Relaxed surfaces of Sc4Rh3Cu (P4/mmm)

Miller indices refer to the conventional cell with roughly a = 3.2 Å, c = 13.2 Å. A slab's termination, or an adsorbate's site, needn't be the most stable one. Unless it was free, the lattice is the bulk crystal's, which may come from another functional.

A (104) slab with O added as an adsorbate (8 Cu, 1 O, 24 Rh and 32 Sc atoms), relaxed in r2SCAN with the first 32 atoms held:
65
Lattice="6.3688 0 0 0 18.3153 0 0 0 21.8178" pbc="T T F"
Sc 0 3.466 6.08
Sc 3.184 3.466 6.08
Sc 0 8.41 6.145
Sc 3.184 8.41 6.145
Sc 0 12.878 6.234
Sc 3.184 12.878 6.234
Cu 1.592 5.896 6.295
Cu 4.777 5.896 6.295
Sc 0 17.37 6.285
Sc 3.184 17.37 6.285
Rh 1.592 10.567 6.394
Rh 4.777 10.567 6.394
Rh 1.592 1.374 6.525
Rh 4.777 1.374 6.525
Rh 1.592 15.151 6.497
Rh 4.777 15.151 6.497
Cu 1.592 3.687 8.31
Cu 4.777 3.687 8.31
Sc 0 5.975 8.424
Sc 3.184 5.975 8.424
Rh 1.592 8.208 8.366
Rh 4.777 8.208 8.366
Sc 0 10.556 8.506
Sc 3.184 10.556 8.506
Rh 1.592 12.83 8.509
Rh 4.777 12.83 8.509
Sc 0 1.327 8.611
Sc 3.184 1.327 8.611
Sc 0 15.102 8.606
Sc 3.184 15.102 8.606
Rh 1.592 17.39 8.609
Rh 4.777 17.39 8.609
Sc 0.001 3.682 10.683
Sc 3.183 3.682 10.683
Rh 1.592 5.941 10.703
Rh 4.777 5.939 10.702
Sc 0 8.229 10.706
Sc 3.184 8.229 10.706
Rh 1.592 10.501 10.783
Rh 4.777 10.502 10.791
Sc 3.193 12.804 10.829
Sc 6.36 12.804 10.829
Rh 1.592 15.117 10.91
Sc 0.01 17.348 10.905
Sc 3.175 17.348 10.905
Cu 1.592 1.314 11.001
Cu 4.777 1.317 10.987
Rh 4.777 15.145 10.972
Rh 1.592 3.657 12.781
Rh 4.777 3.659 12.78
Rh 1.592 8.167 12.814
Rh 4.777 8.166 12.814
Rh 1.592 12.628 12.888
Rh 4.777 12.687 12.936
Sc 0 5.949 13.03
Sc 3.185 5.949 13.03
Cu 4.777 17.468 12.993
Sc 3.189 10.434 13.078
Sc 6.364 10.434 13.078
Sc 3.19 1.582 13.21
Sc 6.363 1.582 13.21
Cu 1.592 17.469 13.178
Sc 0.079 14.96 13.303
Sc 3.106 14.96 13.303
O 1.592 15.761 14.231

A (110) slab with O added as an adsorbate (8 Cu, 1 O, 24 Rh and 32 Sc atoms), relaxed in r2SCAN with the first 32 atoms held:
65
Lattice="9.0069 0 0 0 13.1607 0 0 0 21.6552" pbc="T T F"
Sc 0 1.611 6.122
Sc 4.503 1.611 6.122
Sc 0 11.55 6.122
Sc 4.503 11.55 6.122
Sc 0 4.802 6.156
Sc 4.503 4.802 6.156
Sc 0 8.359 6.156
Sc 4.503 8.359 6.156
Rh 2.252 0 6.343
Rh 6.755 0 6.343
Rh 2.252 3.274 6.374
Rh 6.755 3.274 6.374
Rh 2.252 9.886 6.374
Rh 6.755 9.886 6.374
Cu 2.252 6.58 6.478
Cu 6.755 6.58 6.478
Cu 0 6.58 8.179
Cu 4.503 6.58 8.179
Rh 0 0 8.415
Rh 4.503 0 8.415
Sc 2.252 1.609 8.438
Sc 6.755 1.609 8.438
Rh 0 3.252 8.43
Rh 4.503 3.252 8.43
Rh 0 9.908 8.43
Rh 4.503 9.908 8.43
Sc 2.252 11.552 8.438
Sc 6.755 11.552 8.438
Sc 2.252 4.85 8.468
Sc 6.755 4.85 8.468
Sc 2.252 8.311 8.468
Sc 6.755 8.311 8.468
Rh 2.248 0.003 10.741
Sc 0.005 1.613 10.723
Sc 4.478 1.609 10.713
Rh 6.748 3.25 10.69
Rh 2.243 3.268 10.707
Sc 0.007 4.85 10.701
Sc 4.489 4.86 10.685
Sc 0.005 8.314 10.673
Sc 4.493 8.308 10.678
Rh 2.25 9.913 10.717
Rh 6.751 9.904 10.713
Sc 4.498 11.548 10.706
Sc 9.005 11.546 10.706
Rh 6.746 13.151 10.724
Cu 6.755 6.598 10.941
Cu 2.245 6.555 11.008
Rh 4.595 3.272 12.727
Cu 0.007 6.631 12.668
Cu 4.497 6.606 12.68
Rh 8.773 3.269 12.781
Rh 4.497 9.889 12.773
Rh 9.001 9.878 12.773
Rh 4.511 13.149 12.808
Rh 8.985 13.121 12.78
Sc 6.732 1.603 13.015
Sc 6.728 4.824 12.994
Sc 2.253 8.375 13.001
Sc 6.749 8.361 12.988
Sc 6.737 11.526 13.019
Sc 2.253 11.562 13.014
Sc 2.265 4.766 13.14
Sc 2.227 1.685 13.166
O 1.474 3.261 14.058

A (110) slab with O added as an adsorbate (8 Cu, 1 O, 24 Rh and 32 Sc atoms), relaxed in r2SCAN with the first 32 atoms held:
65
Lattice="9.0069 0 0 0 13.1607 0 0 0 21.6552" pbc="T T F"
Sc 0 1.611 6.122
Sc 4.503 1.611 6.122
Sc 0 11.55 6.122
Sc 4.503 11.55 6.122
Sc 0 4.802 6.156
Sc 4.503 4.802 6.156
Sc 0 8.359 6.156
Sc 4.503 8.359 6.156
Rh 2.252 0 6.343
Rh 6.755 0 6.343
Rh 2.252 3.274 6.374
Rh 6.755 3.274 6.374
Rh 2.252 9.886 6.374
Rh 6.755 9.886 6.374
Cu 2.252 6.58 6.478
Cu 6.755 6.58 6.478
Cu 0 6.58 8.179
Cu 4.503 6.58 8.179
Rh 0 0 8.415
Rh 4.503 0 8.415
Sc 2.252 1.609 8.438
Sc 6.755 1.609 8.438
Rh 0 3.252 8.43
Rh 4.503 3.252 8.43
Rh 0 9.908 8.43
Rh 4.503 9.908 8.43
Sc 2.252 11.552 8.438
Sc 6.755 11.552 8.438
Sc 2.252 4.85 8.468
Sc 6.755 4.85 8.468
Sc 2.252 8.311 8.468
Sc 6.755 8.311 8.468
Rh 2.251 0 10.741
Rh 6.756 0 10.729
Sc 0.006 1.617 10.709
Sc 4.496 1.618 10.707
Rh 6.75 3.25 10.716
Rh 2.249 3.27 10.719
Sc 0 4.845 10.693
Sc 4.49 4.858 10.687
Sc 0 8.316 10.693
Sc 4.49 8.303 10.687
Rh 2.249 9.89 10.719
Rh 6.75 9.911 10.716
Sc 0.006 11.543 10.709
Sc 4.496 11.543 10.707
Cu 2.18 6.58 10.763
Cu 6.701 6.58 11.034
Cu 8.877 6.58 12.652
Rh 0.005 0 12.8
Rh 4.498 0 12.796
Rh 4.509 3.259 12.758
Rh 8.984 3.255 12.787
Cu 4.575 6.58 12.836
Rh 4.509 9.902 12.758
Rh 8.984 9.906 12.787
Sc 2.249 1.642 13.016
Sc 6.758 1.601 13.016
Sc 6.755 4.759 13.001
Sc 6.755 8.402 13.001
Sc 2.249 11.518 13.016
Sc 6.758 11.56 13.016
Sc 2.251 4.931 13.131
Sc 2.251 8.23 13.131
O 2.903 6.58 13.933

A (214) slab (8 Cu, 24 Rh and 32 Sc atoms), relaxed in r2SCAN:
64
Lattice="7.1206 0 0 2.8482 14.3406 0 0 0 24.079" pbc="T T F"
Sc 2.885 9.966 7.431
Sc 1.449 2.566 7.522
Sc 5.757 5.999 7.542
Sc 7.16 13.341 7.512
Rh 6.419 0.834 7.738
Rh 3.606 4.448 7.736
Cu 7.777 7.996 7.735
Rh 5.011 11.583 7.75
Sc 5.608 3.067 8.709
Sc 2.775 6.649 8.701
Sc 7.053 10.377 8.726
Sc 4.195 13.885 8.68
Rh 3.469 1.303 8.762
Rh 7.752 4.904 8.809
Cu 4.916 8.506 8.823
Rh 9.184 12.055 8.8
Cu 2.173 9.115 9.912
Sc 5.703 0.188 10.107
Rh 0.732 1.982 10.057
Sc 2.851 3.745 10.106
Rh 4.987 5.56 10.082
Sc 7.104 7.279 10.139
Sc 4.263 10.971 10.103
Rh 6.429 12.754 10.076
Sc 2.836 0.754 11.332
Cu 6.382 9.699 11.34
Rh 4.989 2.552 11.387
Sc 7.094 4.297 11.36
Rh 2.138 6.119 11.382
Sc 4.233 7.863 11.38
Sc 8.537 11.525 11.369
Rh 3.576 13.327 11.383
Sc 7.147 1.36 12.719
Rh 2.131 3.105 12.692
Sc 4.285 4.903 12.747
Rh 6.393 6.67 12.696
Sc 8.552 8.472 12.71
Cu 3.586 10.299 12.739
Sc 5.736 12.134 12.699
Rh 7.831 13.879 12.697
Sc 2.864 12.719 13.94
Rh 2.133 0.096 13.997
Sc 4.269 1.912 13.973
Rh 6.389 3.675 14.022
Sc 1.418 5.469 13.972
Rh 3.539 7.243 14.003
Sc 5.706 9.027 13.976
Cu 7.796 10.882 14.167
Rh 6.489 0.753 15.27
Rh 3.652 4.354 15.317
Rh 7.905 7.943 15.279
Cu 5.053 11.492 15.256
Sc 1.512 2.59 15.37
Sc 5.774 6.113 15.399
Sc 2.916 9.62 15.353
Sc 7.194 13.348 15.378
Rh 3.515 1.209 16.343
Rh 7.822 4.823 16.341
Rh 4.957 8.414 16.329
Cu 9.313 12.002 16.344
Sc 4.211 13.998 16.537
Sc 5.672 3.091 16.557
Sc 2.809 6.657 16.567
Sc 7.083 10.032 16.648

A (105) slab (12 Cu, 36 Rh and 48 Sc atoms), relaxed in r2SCAN:
96
Lattice="3.1844 0 0 0 41.3142 0 0 0 27.0728" pbc="T T F"
Cu 1.592 3.351 7.435
Sc 0 5.689 7.764
Sc 0 26.518 7.773
Rh 1.592 7.757 8.261
Sc 0 10.011 8.285
Rh 1.592 28.485 8.265
Sc 0 30.731 8.272
Sc 0 35.106 8.746
Rh 1.592 12.199 8.793
Sc 0 14.41 8.768
Rh 1.592 32.898 8.774
Sc 0 18.807 9.018
Sc 0 39.499 8.983
Rh 1.592 16.686 9.227
Rh 1.592 37.385 9.202
Cu 1.592 0.564 9.426
Cu 1.592 21.133 9.527
Sc 0 2.955 9.596
Sc 0 23.578 9.648
Rh 1.592 25.803 9.879
Rh 1.592 5.185 9.972
Sc 0 7.505 10.366
Sc 0 28.18 10.385
Rh 1.592 9.721 10.632
Rh 1.592 30.4 10.625
Sc 0 11.945 10.886
Sc 0 32.635 10.868
Rh 1.592 14.196 11.122
Rh 1.592 34.89 11.098
Sc 0 16.431 11.289
Cu 1.592 18.783 11.322
Sc 0 37.128 11.263
Cu 1.592 39.479 11.282
Sc 0 0.403 11.594
Sc 0 21.023 11.652
Rh 1.592 2.654 11.853
Rh 1.592 23.301 11.853
Sc 0 4.933 12.222
Sc 0 25.585 12.21
Rh 1.592 7.206 12.628
Rh 1.592 27.856 12.625
Sc 0 9.466 12.917
Sc 0 30.135 12.901
Rh 1.592 11.715 13.224
Rh 1.592 32.391 13.184
Sc 0 13.933 13.389
Sc 0 34.631 13.356
Cu 1.592 16.247 13.545
Cu 1.592 36.928 13.527
Sc 0 18.544 13.717
Sc 0 39.241 13.683
Rh 1.592 0.146 13.849
Rh 1.592 20.784 13.888
Sc 0 2.394 14.156
Sc 0 23.04 14.171
Rh 1.592 4.654 14.445
Rh 1.592 25.318 14.448
Sc 0 6.927 14.851
Sc 0 27.589 14.863
Rh 1.592 9.206 15.22
Rh 1.592 29.874 15.22
Sc 0 32.152 15.42
Sc 0 11.458 15.478
Cu 1.592 13.696 15.791
Sc 0 16.047 15.81
Cu 1.592 34.392 15.751
Sc 0 36.744 15.784
Rh 1.592 18.284 15.975
Rh 1.592 38.979 15.951
Sc 0 20.539 16.205
Sc 0 41.229 16.187
Rh 1.592 2.14 16.441
Rh 1.592 22.775 16.448
Sc 0 4.355 16.707
Sc 0 24.994 16.687
Rh 1.592 6.675 17.101
Rh 1.592 27.372 17.194
Sc 0 29.596 17.425
Sc 0 8.905 17.477
Cu 1.592 32.042 17.546
Cu 1.592 11.296 17.647
Rh 1.592 36.489 17.846
Rh 1.592 15.79 17.871
Sc 0 13.675 18.09
Sc 0 34.368 18.055
Sc 0 18.068 18.327
Rh 1.592 20.276 18.298
Sc 0 38.764 18.305
Rh 1.592 40.976 18.28
Sc 0 1.849 18.788
Rh 1.592 4.103 18.812
Sc 0 22.444 18.801
Rh 1.592 24.69 18.808
Sc 0 6.172 19.309
Sc 0 26.656 19.3
Cu 1.592 8.509 19.638

A (323) slab (12 Cu, 36 Rh and 48 Sc atoms), relaxed in r2SCAN with the first 36 atoms held:
96
Lattice="11.4816 0 0 1.7664 13.4247 0 0 0 25.1788" pbc="T T F"
Rh 3.091 11.175 10.693
Sc 5.299 12.872 10.802
Rh 5.741 1.133 10.913
Sc 7.949 2.819 11.024
Rh 10.157 4.516 11.133
Sc 0.883 6.195 11.246
Cu 3.091 7.933 11.346
Sc 5.299 9.67 11.447
Rh 7.507 11.349 11.559
Sc 9.715 13.047 11.668
Rh 10.157 1.307 11.779
Sc 0.883 2.993 11.89
Rh 3.091 4.69 11.999
Sc 5.299 6.37 12.111
Cu 7.507 8.107 12.212
Sc 9.715 9.844 12.313
Rh 11.923 11.524 12.425
Sc 2.65 13.221 12.534
Rh 3.091 1.482 12.645
Sc 5.299 3.167 12.756
Rh 7.507 4.864 12.865
Sc 9.715 6.544 12.977
Cu 11.923 8.281 13.078
Sc 2.65 10.019 13.179
Rh 4.858 11.698 13.291
Sc 7.066 13.395 13.4
Rh 7.507 1.656 13.511
Sc 9.715 3.342 13.622
Rh 11.923 5.039 13.731
Sc 2.65 6.718 13.843
Cu 4.858 8.456 13.944
Sc 7.066 10.193 14.044
Rh 9.274 11.872 14.157
Sc 9.715 0.145 14.265
Rh 0.442 1.83 14.377
Sc 2.65 3.516 14.488
Sc 1.827 2.135 7.65
Rh 11.317 0.47 7.69
Sc 6.228 5.437 7.864
Rh 4.193 3.808 7.955
Sc 10.605 9.254 7.983
Cu 8.566 7.085 8.174
Sc 3.606 12.337 8.17
Rh 1.481 10.466 8.344
Sc 6.24 2.249 8.37
Rh 3.939 0.653 8.48
Sc 10.738 5.553 8.598
Rh 8.325 4.146 8.691
Sc 3.626 9.125 8.803
Cu 1.194 7.608 8.93
Sc 7.954 12.464 8.977
Rh 5.693 10.854 9.147
Sc 10.49 2.406 9.194
Rh 8.271 0.753 9.302
Sc 3.39 5.756 9.421
Rh 1.258 4.06 9.47
Cu 5.707 7.464 9.711
Sc 7.836 9.304 9.661
Sc 12.289 12.641 9.814
Rh 10.07 10.902 9.864
Rh 1.309 0.95 10.067
Sc 3.563 2.622 10.195
Cu 10.219 7.791 10.226
Rh 5.745 4.364 10.31
Sc 7.989 6.002 10.449
Sc 12.381 9.534 10.62
Rh 4.857 5.174 14.575
Sc 7.039 6.854 14.666
Sc 11.436 10.388 14.84
Rh 2.196 12.016 14.983
Sc 2.603 0.34 15.066
Cu 9.208 8.597 15.054
Rh 4.921 2.015 15.344
Rh 9.355 5.483 15.423
Sc 7.159 3.751 15.523
Sc 11.592 7.079 15.629
Cu 2.221 8.941 15.578
Rh 6.692 12.344 15.834
Rh 9.374 2.195 15.947
Sc 4.547 10.633 15.868
Sc 7.171 0.56 16.044
Rh 2.27 5.511 16.15
Sc 11.469 3.926 16.309
Cu 6.75 8.804 16.358
Sc 4.287 7.281 16.487
Rh 11.081 12.273 16.593
Sc 8.711 10.844 16.699
Rh 2.281 2.306 16.832
Sc 11.418 0.718 16.921
Rh 6.407 5.948 16.921
Sc 4.314 4.097 17.069
Cu 10.866 9.285 17.109
Sc 8.831 7.142 17.295
Rh 3.741 12.583 17.336
Sc 1.684 10.957 17.434
Sc 4.18 0.714 17.621

A (323) slab (12 Cu, 36 Rh and 48 Sc atoms), relaxed in r2SCAN with the first 36 atoms held:
96
Lattice="11.4816 0 0 1.7664 13.4247 0 0 0 25.1811" pbc="T T F"
Sc 3.533 9.147 10.692
Rh 5.741 10.826 10.805
Sc 7.949 12.524 10.913
Rh 8.39 0.784 11.024
Sc 10.598 2.47 11.136
Rh 1.325 4.167 11.244
Sc 3.533 5.847 11.357
Cu 5.741 7.584 11.457
Sc 7.949 9.321 11.558
Rh 10.157 11.001 11.67
Sc 12.365 12.698 11.779
Rh 1.325 0.959 11.89
Sc 3.533 2.644 12.001
Rh 5.741 4.341 12.11
Sc 7.949 6.021 12.222
Cu 10.157 7.758 12.323
Sc 12.365 9.496 12.424
Rh 3.091 11.175 12.536
Sc 5.299 12.872 12.645
Rh 5.741 1.133 12.756
Sc 7.949 2.819 12.867
Rh 10.157 4.516 12.976
Sc 0.883 6.195 13.088
Cu 3.091 7.933 13.189
Sc 5.299 9.67 13.29
Rh 7.507 11.349 13.402
Sc 9.715 13.047 13.511
Rh 10.157 1.307 13.622
Sc 0.883 2.993 13.733
Rh 3.091 4.69 13.842
Sc 5.299 6.37 13.954
Cu 7.507 8.107 14.055
Sc 9.715 9.844 14.155
Rh 11.923 11.524 14.268
Sc 2.65 13.221 14.377
Rh 3.091 1.482 14.488
Sc 1.999 12.024 7.553
Rh 2.457 0.064 7.822
Sc 4.491 1.812 7.755
Sc 8.884 5.068 7.971
Rh 6.85 3.447 8.062
Sc 1.87 8.714 8.084
Sc 6.259 11.974 8.244
Cu 11.205 6.71 8.283
Sc 8.898 1.865 8.446
Rh 3.913 10.339 8.367
Rh 6.56 0.323 8.584
Sc 1.881 5.176 8.709
Rh 10.967 3.763 8.807
Sc 6.202 8.809 8.907
Cu 3.885 7.142 9.081
Sc 10.501 12.133 9.129
Rh 10.983 0.32 9.332
Sc 1.648 2.05 9.286
Rh 8.303 10.459 9.254
Sc 6.072 5.413 9.539
Rh 3.916 3.725 9.573
Sc 10.526 8.975 9.74
Cu 8.357 7.165 9.801
Rh 12.756 10.646 9.849
Sc 3.586 12.344 10.105
Rh 3.986 0.634 10.184
Sc 6.222 2.286 10.31
Rh 8.402 4.011 10.416
Cu 1.374 7.398 10.391
Sc 10.624 5.652 10.559
Sc 5.275 3.146 14.564
Rh 7.499 4.831 14.675
Sc 9.683 6.514 14.777
Sc 2.616 10.048 14.952
Cu 11.875 8.232 15.133
Rh 4.864 11.695 15.092
Sc 5.374 0.027 15.337
Rh 7.594 1.744 15.343
Rh 11.996 5.152 15.528
Sc 9.822 3.41 15.581
Sc 2.777 6.72 15.743
Cu 4.873 8.582 15.686
Rh 9.396 11.881 15.877
Rh 0.498 1.816 16.049
Sc 7.168 10.268 15.954
Sc 9.714 0.223 16.202
Rh 4.943 5.125 16.258
Sc 2.617 3.571 16.418
Cu 9.381 8.461 16.468
Sc 6.929 6.895 16.605
Rh 2.217 11.938 16.692
Sc 11.382 10.454 16.78
Rh 4.698 2.041 16.854
Sc 2.564 0.347 17.001
Rh 9.059 5.554 17.023
Sc 7.019 3.66 17.108
Cu 2.048 8.913 17.208
Sc 11.475 6.807 17.394
Sc 4.336 10.606 17.535
Rh 6.341 12.169 17.466

A (322) slab (12 Cu, 36 Rh and 48 Sc atoms), relaxed in r2SCAN:
96
Lattice="11.4816 0 0 -2.6496 13.2787 0 0 0 25.3996" pbc="T T F"
Rh 8.724 3.77 7.692
Sc -0.79 5.378 7.759
Sc 3.805 12.352 7.761
Rh 8.596 0.517 8.108
Sc 10.767 2.194 8.075
Sc 3.68 8.993 8.125
Cu 1.532 6.963 8.169
Rh 1.338 4.006 8.518
Sc 3.674 5.443 8.529
Rh 5.698 10.616 8.512
Sc 7.991 12.218 8.471
Sc 3.529 2.241 8.849
Rh 1.298 0.648 8.934
Sc 7.962 9.032 8.872
Cu 5.673 7.376 9.083
Rh 5.626 3.959 9.33
Sc 7.842 5.575 9.308
Sc 0.787 12.328 9.311
Rh -1.425 10.666 9.369
Rh 5.674 0.678 9.625
Sc 7.877 2.393 9.75
Cu -1.379 7.33 9.733
Sc 0.784 9.142 9.686
Rh 3.045 10.818 9.957
Rh 10.167 4.115 10.105
Cu 3.137 7.524 10.339
Sc 0.925 5.756 10.391
Sc 5.354 12.508 10.368
Rh 10.176 0.888 10.533
Sc 0.92 2.544 10.753
Sc 5.308 9.303 10.788
Rh 3.118 4.221 10.986
Rh 7.505 10.906 10.964
Cu 7.53 7.614 11.138
Sc 5.289 5.868 11.218
Sc -1.778 12.596 11.183
Rh 3.112 0.991 11.352
Sc 5.275 2.648 11.599
Sc -1.804 9.36 11.593
Rh 7.509 4.357 11.806
Rh 0.458 11.009 11.765
Sc 9.672 6 12.024
Sc 2.618 12.714 11.987
Cu 0.442 7.816 12.105
Rh 7.496 1.131 12.257
Sc 9.688 2.77 12.428
Sc 2.624 9.482 12.402
Rh 0.446 4.455 12.696
Rh 4.854 11.174 12.704
Sc 2.675 6.147 12.998
Sc 7.093 12.858 12.972
Rh 0.453 1.219 13.143
Cu 4.857 7.812 13.294
Sc 2.681 2.914 13.412
Sc 7.108 9.629 13.375
Rh 4.842 4.619 13.634
Rh -2.21 11.272 13.594
Sc 7.103 6.269 13.806
Sc 0.024 12.98 13.8
Rh 4.836 1.359 14.048
Sc 7.077 3.032 14.217
Sc 0.01 9.761 14.182
Cu 9.251 8.014 14.261
Rh 9.275 4.723 14.435
Rh 2.181 11.407 14.413
Sc -0.009 6.325 14.611
Sc 4.379 13.085 14.646
Rh 9.254 1.461 14.866
Sc -0.055 3.121 15.032
Sc 4.374 9.872 15.009
Cu 2.162 8.104 15.061
Rh 6.614 11.513 15.295
Rh 2.254 4.811 15.442
Sc 4.516 6.486 15.713
Cu 6.679 8.298 15.667
Sc -2.578 13.236 15.65
Rh 2.275 1.672 15.775
Rh 6.725 4.962 16.03
Sc 4.512 3.3 16.089
Sc 8.939 10.054 16.091
Rh -0.327 11.67 16.07
Cu -0.374 8.252 16.316
Rh 6.651 1.702 16.466
Sc 8.819 6.596 16.528
Sc 4.42 0.109 16.55
Sc 8.789 3.41 16.929
Rh -0.399 5.012 16.887
Sc 1.625 10.185 16.87
Rh 3.961 11.623 16.882
Cu 3.767 8.666 17.23
Sc 8.664 0.156 17.325
Rh 10.835 1.832 17.292
Sc 1.619 6.636 17.275
Sc 1.494 3.276 17.638
Sc 6.089 10.25 17.641
Rh 8.056 11.858 17.708

A (221) slab (10 Cu, 30 Rh and 40 Sc atoms), relaxed in r2SCAN with the first 30 atoms held:
80
Lattice="4.5034 0 0 2.2517 26.4175 0 0 0 25.9742" pbc="T T F"
Sc 4.503 20.962 10.959
Rh 2.252 22.581 11.097
Sc 4.503 24.217 11.237
Rh 2.252 25.842 11.376
Sc 2.252 1.049 11.515
Rh 4.503 2.685 11.655
Sc 2.252 4.303 11.794
Cu 4.503 5.981 11.937
Sc 2.252 7.658 12.081
Rh 4.503 9.276 12.219
Sc 2.252 10.912 12.359
Rh 4.503 12.537 12.498
Sc 2.252 14.162 12.637
Rh 4.503 15.798 12.777
Sc 2.252 17.416 12.915
Cu 4.503 19.093 13.059
Sc 2.252 20.771 13.202
Rh 4.503 22.389 13.341
Sc 2.252 24.025 13.481
Rh 4.503 25.65 13.62
Sc 4.503 0.857 13.759
Rh 2.252 2.493 13.899
Sc 4.503 4.111 14.037
Cu 2.252 5.789 14.181
Sc 4.503 7.466 14.324
Rh 2.252 9.084 14.463
Sc 4.503 10.721 14.602
Rh 2.252 12.345 14.741
Sc 4.503 13.97 14.88
Rh 2.252 15.606 15.02
Sc 2.252 8.199 7.595
Cu 4.503 6.611 7.803
Sc 2.252 11.351 7.781
Rh 4.503 9.657 7.913
Sc 2.252 14.559 8.067
Rh 4.503 12.929 8.159
Sc 2.252 17.734 8.363
Rh 4.503 16.186 8.457
Sc 2.252 21.223 8.67
Cu 4.503 19.441 8.809
Sc 2.252 24.41 8.935
Rh 4.503 22.733 9.036
Sc 4.503 1.212 9.21
Rh 4.503 26.005 9.307
Cu 2.252 6.129 9.441
Sc 4.503 4.431 9.479
Rh 2.252 2.867 9.603
Sc 4.503 7.916 9.905
Rh 2.252 9.511 9.985
Sc 4.503 11.143 10.095
Rh 2.252 12.742 10.239
Sc 4.503 14.347 10.371
Rh 2.252 15.979 10.533
Cu 2.252 19.289 10.613
Sc 4.503 17.564 10.666
Sc 4.503 17.189 15.159
Cu 2.252 18.876 15.508
Sc 4.503 20.62 15.45
Rh 2.252 22.211 15.583
Sc 4.503 23.846 15.745
Rh 2.252 25.461 15.88
Sc 2.252 0.64 16.025
Rh 4.503 2.295 16.142
Sc 2.252 3.889 16.241
Cu 4.503 5.588 16.319
Rh 4.503 8.861 16.519
Sc 2.252 7.294 16.642
Rh 4.503 12.159 16.808
Sc 2.252 10.513 16.901
Rh 4.503 15.434 17.088
Sc 2.252 13.748 17.18
Cu 4.503 18.733 17.297
Sc 2.252 16.946 17.451
Sc 2.252 20.454 17.748
Rh 4.503 22.004 17.656
Sc 2.252 23.638 18.046
Rh 4.503 25.266 17.955
Rh 2.252 2.142 18.185
Sc 4.503 0.433 18.348
Sc 4.503 3.592 18.458

A (221) slab (10 Cu, 30 Rh and 40 Sc atoms), relaxed in r2SCAN with the first 30 atoms held:
80
Lattice="4.5034 0 0 2.2517 26.4175 0 0 0 25.9777" pbc="T T F"
Rh 4.503 26.034 10.954
Sc 4.503 1.241 11.093
Rh 2.252 2.877 11.233
Sc 4.503 4.495 11.372
Cu 2.252 6.173 11.515
Sc 4.503 7.85 11.659
Rh 2.252 9.468 11.797
Sc 4.503 11.104 11.937
Rh 2.252 12.729 12.076
Sc 4.503 14.353 12.215
Rh 2.252 15.99 12.355
Sc 4.503 17.608 12.493
Cu 2.252 19.285 12.637
Sc 4.503 20.962 12.78
Rh 2.252 22.581 12.919
Sc 4.503 24.217 13.059
Rh 2.252 25.842 13.198
Sc 2.252 1.049 13.337
Rh 4.503 2.685 13.477
Sc 2.252 4.303 13.615
Cu 4.503 5.981 13.759
Sc 2.252 7.658 13.902
Rh 4.503 9.276 14.041
Sc 2.252 10.912 14.181
Rh 4.503 12.537 14.32
Sc 2.252 14.162 14.459
Rh 4.503 15.798 14.599
Sc 2.252 17.416 14.737
Cu 4.503 19.093 14.88
Sc 2.252 20.771 15.024
Sc 4.503 11.477 7.555
Sc 4.503 14.714 7.633
Rh 2.252 13.057 7.775
Sc 4.503 17.914 7.943
Rh 2.252 16.373 8.033
Sc 4.503 21.442 8.246
Cu 2.252 19.659 8.399
Sc 4.503 24.638 8.502
Rh 2.252 22.952 8.601
Sc 2.252 1.449 8.793
Rh 2.252 26.231 8.877
Sc 2.252 4.646 9.104
Rh 4.503 3.093 9.178
Sc 2.252 8.171 9.35
Cu 4.503 6.367 9.493
Rh 4.503 9.723 9.634
Sc 2.252 11.316 9.719
Rh 4.503 12.923 9.819
Sc 2.252 14.543 9.944
Rh 4.503 16.162 10.103
Sc 2.252 17.76 10.238
Cu 4.503 19.502 10.168
Sc 2.252 21.205 10.536
Rh 4.503 22.795 10.675
Sc 2.252 24.433 10.801
Rh 4.503 22.381 15.157
Sc 2.252 24.015 15.32
Rh 4.503 25.632 15.455
Sc 4.503 0.817 15.601
Rh 2.252 2.461 15.727
Sc 4.503 4.031 15.863
Sc 4.503 7.429 16.072
Cu 2.252 5.684 16.189
Rh 2.252 9.101 16.243
Rh 2.252 12.364 16.381
Sc 4.503 10.684 16.53
Sc 4.503 13.962 16.748
Rh 2.252 15.649 16.656
Cu 2.252 18.919 16.907
Sc 4.503 17.164 17
Rh 2.252 22.162 17.224
Sc 4.503 20.613 17.299
Rh 2.252 25.435 17.53
Sc 4.503 23.801 17.616
Rh 4.503 2.284 17.801
Sc 2.252 0.608 17.904
Cu 4.503 5.61 17.989
Sc 2.252 3.808 18.156
Rh 4.503 8.594 18.22
Sc 2.252 7.358 18.345

A (213) slab (8 Cu, 24 Rh and 32 Sc atoms), relaxed in r2SCAN with the first 24 atoms held:
64
Lattice="7.1206 0 0 -1.4241 13.8368 0 0 0 25.5624" pbc="T T F"
Cu 2.136 8.677 10.836
Sc 4.272 10.498 10.994
Rh -0.712 12.263 11.17
Sc 2.848 0.208 11.34
Rh 4.984 1.979 11.514
Sc 0 3.749 11.687
Rh 2.136 5.531 11.858
Sc 4.272 7.296 12.033
Cu -0.712 9.117 12.191
Sc 1.424 10.938 12.348
Rh 3.56 12.703 12.524
Sc 0 0.648 12.694
Rh 2.136 2.418 12.868
Sc 4.272 4.189 13.042
Rh 6.409 5.971 13.212
Sc 1.424 7.736 13.388
Cu 3.56 9.557 13.545
Sc 5.696 11.378 13.703
Rh 0.712 13.142 13.879
Sc 4.272 1.088 14.049
Rh 6.409 2.858 14.223
Sc 1.424 4.629 14.396
Rh 3.56 6.411 14.567
Sc 5.696 8.176 14.742
Rh 6.656 0.685 7.729
Sc 1.444 2.427 7.694
Sc 5.775 5.796 8.013
Rh 3.651 4.274 8.079
Sc 2.906 9.733 8.312
Cu 0.655 7.768 8.397
Sc 0.098 13.099 8.57
Rh 4.965 11.362 8.705
Rh 3.419 1.113 8.895
Sc 5.639 2.766 8.916
Rh 0.644 4.598 9.201
Sc 2.788 6.347 9.252
Cu 4.951 8.157 9.516
Sc -0.077 10.046 9.609
Rh 2.087 11.686 9.853
Sc 4.215 13.552 9.902
Rh 0.716 1.519 10.183
Sc 2.85 3.299 10.359
Rh 4.999 5.115 10.517
Sc -0.009 6.822 10.722
Sc 2.847 11.85 15.02
Cu 0.648 9.997 15.06
Rh 4.961 13.559 15.23
Sc 1.42 1.535 15.337
Rh 3.602 3.337 15.656
Sc 5.762 5.139 15.893
Rh 0.761 6.971 15.894
Sc 2.902 8.649 16.114
Cu 5.043 10.524 16.217
Rh 3.619 0.272 16.54
Sc 0.053 12.348 16.502
Sc 5.757 2.078 16.775
Rh 0.877 3.705 16.816
Rh 4.94 7.355 17.008
Sc 2.735 5.612 17.101
Cu 2.167 10.907 17.346
Sc -0.038 8.926 17.466
Rh 0.588 0.613 17.66
Sc 4.17 12.887 17.735
Sc 2.667 2.272 18.015
